Relaxed crystal structures

Mn2Si (I4/mmm), relaxed in OFR2:
{"group": "I4/mmm", "cell": {"a": 2.709, "c": 8.529}, "sites": [["Mn", "4e", 0, 0, 0.3343], ["Si", "2a", 0, 0, 0]]}
